Relaxed structures from a DFT study of gaseous Si(SiMe3)Cl2; name: dichloro(trimethylsilyl)silicon

They can include metastable forms and fragments. An ion may have rearranged or come apart. Learned potentials proposed many of the starting structures.

The neutral form of Si(SiMe3)Cl2 (3 C, 2 Cl, 9 H and 2 Si atoms, doublet), relaxed in ωB97X-D3(BJ):
16
pbc="F F F"
Si -1.807 -0.08 1.436
C -0.743 0.257 -1.787
Si -0.033 -0.108 -0.098
C 0.754 -1.801 -0.015
C 1.155 1.228 0.451
H -1.454 -0.522 -2.099
H 0.061 0.307 -2.54
H -1.271 1.223 -1.788
H 0.047 -2.586 -0.323
H 1.092 -2.025 1.008
H 1.631 -1.851 -0.682
H 0.662 2.213 0.451
H 1.523 1.03 1.47
H 2.023 1.276 -0.227
Cl -2.625 1.821 1.42
Cl -1.014 -0.383 3.323

The cation of Si(SiMe3)Cl2 (3 C, 2 Cl, 9 H and 2 Si atoms, charge +1, singlet), relaxed in ωB97X-D3(BJ):
16
pbc="F F F"
Si -1.541 0.184 1.52
C -0.783 0.282 -1.727
Si 0.152 -0.037 -0.16
C 0.767 -1.765 0.087
C 1.339 1.305 0.323
H -1.548 -0.484 -1.923
H -0.067 0.259 -2.566
H -1.261 1.274 -1.728
H -0.016 -2.516 -0.101
H 1.171 -1.918 1.099
H 1.585 -1.95 -0.629
H 0.876 2.303 0.299
H 1.784 1.137 1.316
H 2.163 1.306 -0.411
Cl -2.907 1.619 1.501
Cl -1.715 -0.999 3.099

The anion of Si(SiMe3)Cl2 (3 C, 2 Cl, 9 H and 2 Si atoms, charge -1, singlet), relaxed in ωB97X-D3(BJ):
16
pbc="F F F"
Si -2.363 -0.15 0.844
C -0.215 0.195 -1.903
Si -0.175 -0.114 -0.033
C 0.672 -1.789 0.229
C 0.951 1.199 0.72
H -0.811 -0.579 -2.416
H 0.799 0.195 -2.341
H -0.683 1.171 -2.112
H 0.094 -2.6 -0.244
H 0.74 -2.011 1.307
H 1.693 -1.803 -0.193
H 0.52 2.2 0.562
H 1.038 1.042 1.807
H 1.961 1.172 0.275
Cl -2.6 2.034 0.567
Cl -1.621 -0.162 2.931

The neutral form of Si(SiMe3)Cl (3 C, 1 Cl, 9 H and 2 Si atoms, singlet), relaxed in ωB97X-D3(BJ):
15
pbc="F F F"
Si -0.256 2.603 0.313
C 1.228 -0.135 -1.233
Si -0.151 0.243 -0.016
C 0.214 -0.568 1.638
C -1.785 -0.393 -0.689
H 1.318 -1.224 -1.383
H 1.04 0.324 -2.217
H 2.193 0.241 -0.86
H 1.164 -0.199 2.053
H 0.291 -1.661 1.519
H -0.582 -0.366 2.374
H -1.751 -1.485 -0.841
H -2.615 -0.177 0.003
H -2.028 0.072 -1.658
Cl 1.72 2.724 0.997

The cation of Si(SiMe3)Cl (3 C, 1 Cl, 9 H and 2 Si atoms, charge +1, doublet), relaxed in ωB97X-D3(BJ):
15
pbc="F F F"
Si 1.447 -1.987 0.387
C -0.996 -0.572 -1.633
Si -0.06 -0.064 -0.125
C 1.191 1.283 -0.351
C -1.024 -0.017 1.458
H -1.691 0.243 -1.901
H -1.597 -1.477 -1.462
H -0.333 -0.738 -2.495
H 0.635 2.218 -0.547
H 1.849 1.107 -1.215
H 1.802 1.442 0.549
H -1.734 0.827 1.385
H -0.383 0.163 2.333
H -1.618 -0.929 1.619
Cl 2.513 -1.497 1.998

The anion of Si(SiMe3)Cl (3 C, 1 Cl, 9 H and 2 Si atoms, charge -1, doublet), relaxed in ωB97X-D3(BJ):
15
pbc="F F F"
Si -0.322 2.685 0.286
C 1.206 -0.17 -1.213
Si -0.152 0.365 0.001
C 0.218 -0.589 1.6
C -1.77 -0.375 -0.678
H 1.287 -1.27 -1.281
H 1.005 0.228 -2.222
H 2.177 0.234 -0.883
H 1.146 -0.204 2.054
H 0.34 -1.671 1.414
H -0.595 -0.451 2.333
H -1.69 -1.469 -0.812
H -2.609 -0.176 0.01
H -2.025 0.071 -1.653
Cl 1.784 2.792 1.043
